Relaxed structures from a DFT study of BCl2 adsorbed on Mo(111)

They can include metastable forms and reference structures, such as a clean host or a free molecule. Learned potentials proposed many of the starting structures, and made any amorphous part.

A slab (BCl2Mo84), relaxed in rev-vdW-DF2 with the first 42 atoms held:
87
Lattice="11.7814 0 0 -5.8907 10.203 0 0 0 25" pbc="T T F"
Mo 9.257 0.486 6
Mo 1.683 1.943 6
Mo 5.891 3.401 6
Mo -1.683 4.859 6
Mo 2.525 6.316 6
Mo 6.732 7.774 6
Mo -0.841 9.231 6
Mo 6.732 0.972 6.909
Mo -0.841 2.429 6.909
Mo 3.366 3.887 6.909
Mo 7.574 5.344 6.909
Mo 0 6.802 6.909
Mo 4.208 8.26 6.909
Mo -3.366 9.717 6.909
Mo 0 0 7.818
Mo 4.208 1.458 7.818
Mo 8.415 2.915 7.818
Mo 0.842 4.373 7.818
Mo 5.049 5.83 7.818
Mo -2.525 7.288 7.818
Mo 1.683 8.745 7.818
Mo 9.257 0.486 8.727
Mo 1.683 1.943 8.727
Mo 5.891 3.401 8.727
Mo -1.683 4.859 8.727
Mo 2.525 6.316 8.727
Mo 6.732 7.774 8.727
Mo -0.841 9.231 8.727
Mo 6.732 0.972 9.636
Mo -0.841 2.429 9.636
Mo 3.366 3.887 9.636
Mo 7.574 5.344 9.636
Mo 0 6.802 9.636
Mo 4.208 8.26 9.636
Mo -3.366 9.717 9.636
Mo 0 0 10.545
Mo 4.208 1.458 10.545
Mo 8.415 2.915 10.545
Mo 0.842 4.373 10.545
Mo 5.049 5.83 10.545
Mo -2.525 7.288 10.545
Mo 1.683 8.745 10.545
Mo 9.258 0.492 11.461
Mo 1.687 1.946 11.469
Mo 5.89 3.395 11.472
Mo -1.685 4.859 11.474
Mo 2.519 6.311 11.461
Mo 6.739 7.778 11.46
Mo -0.844 9.23 11.467
Mo 4.206 8.253 12.308
Mo 6.728 0.956 12.4
Mo -0.842 2.422 12.405
Mo 3.369 3.883 12.403
Mo 7.564 5.338 12.402
Mo -0.001 6.802 12.403
Mo -3.369 9.716 12.405
Mo 4.202 1.456 13.304
Mo 8.404 2.918 13.297
Mo 0.832 4.37 13.301
Mo 5.036 5.846 13.267
Mo -2.523 7.28 13.302
Mo 1.692 8.736 13.274
Mo 5.886 10.201 13.292
Mo 9.234 0.489 14.229
Mo 2.513 6.312 14.231
Mo 6.74 7.761 14.233
Mo 1.663 1.93 14.286
Mo 5.866 3.417 14.287
Mo -1.693 4.85 14.297
Mo -0.829 9.218 14.281
Mo 6.728 0.938 15.033
Mo -0.853 2.394 15.034
Mo 3.369 3.913 15.032
Mo 7.522 5.349 15.039
Mo 0.025 6.824 15.042
Mo 4.202 8.266 14.983
Mo -3.392 9.707 15.03
Mo 4.187 1.45 15.743
Mo 8.393 2.909 15.735
Mo 0.826 4.36 15.743
Mo -2.529 7.279 15.743
Mo 5.037 5.83 15.842
Mo 5.802 10.128 15.787
Mo 1.69 8.74 15.863
B 4.057 8.373 17.124
Cl 4.834 6.972 18.152
Cl 2.727 9.194 18.163

A slab (BCl2Mo84), relaxed in rev-vdW-DF2 with the first 42 atoms held:
87
Lattice="11.7814 0 0 -5.8907 10.203 0 0 0 25" pbc="T T F"
Mo 9.257 0.486 6
Mo 1.683 1.943 6
Mo 5.891 3.401 6
Mo -1.683 4.859 6
Mo 2.525 6.316 6
Mo 6.732 7.774 6
Mo -0.841 9.231 6
Mo 6.732 0.972 6.909
Mo -0.841 2.429 6.909
Mo 3.366 3.887 6.909
Mo 7.574 5.344 6.909
Mo 0 6.802 6.909
Mo 4.208 8.26 6.909
Mo -3.366 9.717 6.909
Mo 0 0 7.818
Mo 4.208 1.458 7.818
Mo 8.415 2.915 7.818
Mo 0.842 4.373 7.818
Mo 5.049 5.83 7.818
Mo -2.525 7.288 7.818
Mo 1.683 8.745 7.818
Mo 9.257 0.486 8.727
Mo 1.683 1.943 8.727
Mo 5.891 3.401 8.727
Mo -1.683 4.859 8.727
Mo 2.525 6.316 8.727
Mo 6.732 7.774 8.727
Mo -0.841 9.231 8.727
Mo 6.732 0.972 9.636
Mo -0.841 2.429 9.636
Mo 3.366 3.887 9.636
Mo 7.574 5.344 9.636
Mo 0 6.802 9.636
Mo 4.208 8.26 9.636
Mo -3.366 9.717 9.636
Mo 0 0 10.545
Mo 4.208 1.458 10.545
Mo 8.415 2.915 10.545
Mo 0.842 4.373 10.545
Mo 5.049 5.83 10.545
Mo -2.525 7.288 10.545
Mo 1.683 8.745 10.545
Mo 9.26 0.488 11.469
Mo 1.682 1.938 11.472
Mo 5.889 3.401 11.474
Mo -1.688 4.853 11.461
Mo 2.531 6.32 11.46
Mo 6.73 7.772 11.467
Mo -0.84 9.238 11.461
Mo -0.002 6.795 12.308
Mo 6.732 0.965 12.405
Mo -0.838 2.426 12.403
Mo 3.356 3.88 12.402
Mo 7.573 5.344 12.403
Mo 4.205 8.258 12.405
Mo -3.37 9.702 12.4
Mo 4.197 1.46 13.297
Mo 8.406 2.913 13.3
Mo 0.829 4.388 13.267
Mo 5.051 5.822 13.302
Mo -2.514 7.278 13.274
Mo 1.679 8.743 13.292
Mo 5.886 10.202 13.304
Mo -1.694 4.855 14.23
Mo 2.533 6.304 14.233
Mo -0.864 9.235 14.23
Mo 9.238 0.473 14.286
Mo 1.659 1.959 14.287
Mo 5.881 3.393 14.297
Mo 6.746 7.761 14.281
Mo 6.721 0.937 15.034
Mo -0.837 2.456 15.032
Mo 3.315 3.891 15.039
Mo 7.599 5.367 15.042
Mo -0.004 6.809 14.983
Mo 4.182 8.249 15.03
Mo -3.37 9.683 15.033
Mo 4.187 1.451 15.735
Mo 8.4 2.903 15.743
Mo 5.046 5.822 15.743
Mo 5.87 10.196 15.743
Mo 0.83 4.372 15.842
Mo 1.597 8.671 15.786
Mo -2.518 7.282 15.862
B -0.147 6.902 17.124
Cl 0.636 5.507 18.155
Cl -1.478 7.724 18.163

A slab (BCl2Mo84), relaxed in rev-vdW-DF2 with the first 42 atoms held:
87
Lattice="11.7814 0 0 -5.8907 10.203 0 0 0 25" pbc="T T F"
Mo 9.257 0.486 6
Mo 1.683 1.943 6
Mo 5.891 3.401 6
Mo -1.683 4.859 6
Mo 2.525 6.316 6
Mo 6.732 7.774 6
Mo -0.841 9.231 6
Mo 6.732 0.972 6.909
Mo -0.841 2.429 6.909
Mo 3.366 3.887 6.909
Mo 7.574 5.344 6.909
Mo 0 6.802 6.909
Mo 4.208 8.26 6.909
Mo -3.366 9.717 6.909
Mo 0 0 7.818
Mo 4.208 1.458 7.818
Mo 8.415 2.915 7.818
Mo 0.842 4.373 7.818
Mo 5.049 5.83 7.818
Mo -2.525 7.288 7.818
Mo 1.683 8.745 7.818
Mo 9.257 0.486 8.727
Mo 1.683 1.943 8.727
Mo 5.891 3.401 8.727
Mo -1.683 4.859 8.727
Mo 2.525 6.316 8.727
Mo 6.732 7.774 8.727
Mo -0.841 9.231 8.727
Mo 6.732 0.972 9.636
Mo -0.841 2.429 9.636
Mo 3.366 3.887 9.636
Mo 7.574 5.344 9.636
Mo 0 6.802 9.636
Mo 4.208 8.26 9.636
Mo -3.366 9.717 9.636
Mo 0 0 10.545
Mo 4.208 1.458 10.545
Mo 8.415 2.915 10.545
Mo 0.842 4.373 10.545
Mo 5.049 5.83 10.545
Mo -2.525 7.288 10.545
Mo 1.683 8.745 10.545
Mo 9.256 0.481 11.472
Mo 1.681 1.944 11.473
Mo 5.885 3.396 11.461
Mo -1.677 4.863 11.46
Mo 2.522 6.315 11.467
Mo 6.734 7.78 11.462
Mo -0.838 9.233 11.469
Mo 7.572 5.338 12.307
Mo 6.735 0.969 12.403
Mo -0.851 2.423 12.402
Mo 3.365 3.887 12.403
Mo -0.003 6.801 12.405
Mo 4.204 8.245 12.4
Mo -3.366 9.71 12.405
Mo 11.77 0.003 13.297
Mo 4.198 1.455 13.3
Mo 8.402 2.932 13.268
Mo 0.843 4.365 13.301
Mo 5.059 5.821 13.275
Mo -2.529 7.286 13.293
Mo 1.678 8.744 13.303
Mo 5.879 3.398 14.231
Mo -1.675 4.847 14.234
Mo 6.71 7.777 14.23
Mo 9.232 0.502 14.287
Mo 1.673 1.935 14.296
Mo 2.538 6.304 14.281
Mo -0.861 9.218 14.286
Mo 6.736 0.998 15.032
Mo -0.892 2.435 15.039
Mo 3.39 3.909 15.041
Mo 7.569 5.353 14.986
Mo -0.025 6.792 15.03
Mo 4.203 8.227 15.032
Mo -3.377 9.683 15.033
Mo 4.192 1.445 15.743
Mo 0.838 4.365 15.743
Mo 1.662 8.739 15.743
Mo 5.87 10.198 15.735
Mo 8.403 2.914 15.841
Mo -2.609 7.217 15.786
Mo 5.053 5.827 15.863
B 7.41 5.446 17.126
Cl 8.188 4.051 18.157
Cl 6.085 6.279 18.165
